Relaxed surfaces of PtIr2Mo2B5 (Amm2)

Miller indices refer to the conventional cell with roughly a = 2.9 Å, b = 14.6 Å, c = 5.1 Å. A slab's termination, or an adsorbate's site, needn't be the most stable one. Unless it was free, the lattice is the bulk crystal's, which may come from another functional.

A (010) slab (5 B, 2 Ir, 2 Mo and 1 Pt atoms), relaxed in RPBE with the first 2 atoms held:
10
Lattice="2.9316 0 0 0 5.0931 0 0 0 20.5602" pbc="T T F"
Mo 0 0.009 10.262
B 1.466 3.393 10.259
Ir 0 0.028 7.34
B 1.466 3.66 7.504
B 1.466 0.88 8.694
Ir 0 2.542 8.741
Pt 0 2.515 11.769
B 1.466 0.877 11.851
B 1.466 4.211 11.921
Mo 0 0.051 13.244

A (010) slab with CO added as an adsorbate (10 B, 1 C, 4 Ir, 4 Mo, 1 O and 2 Pt atoms), relaxed in RPBE with the first 12 atoms held:
22
Lattice="-5.8632 0 0 -2.9316 -5.0931 0 0 0 20.5602" pbc="T T F"
Ir -5.863 -5.065 6.09
Ir -2.932 -5.065 6.09
B -4.397 -1.433 6.254
B -1.466 -1.433 6.254
B -7.329 -4.213 7.444
B -4.397 -4.213 7.444
Ir -5.863 -2.552 7.491
Ir -2.932 -2.552 7.491
Mo -5.863 -5.084 9.012
Mo -2.932 -5.084 9.012
B -4.397 -1.7 9.009
B -1.466 -1.7 9.009
Pt -5.882 -2.59 10.529
Pt -2.94 -2.551 10.53
B -7.369 -4.235 10.611
B -4.391 -4.21 10.588
B -1.459 -0.854 10.64
B -4.421 -0.852 10.672
Mo -5.83 -5.009 12.029
Mo -3.034 -5.045 12.08
C -4.287 -4.977 13.634
O -5.321 -4.976 14.3
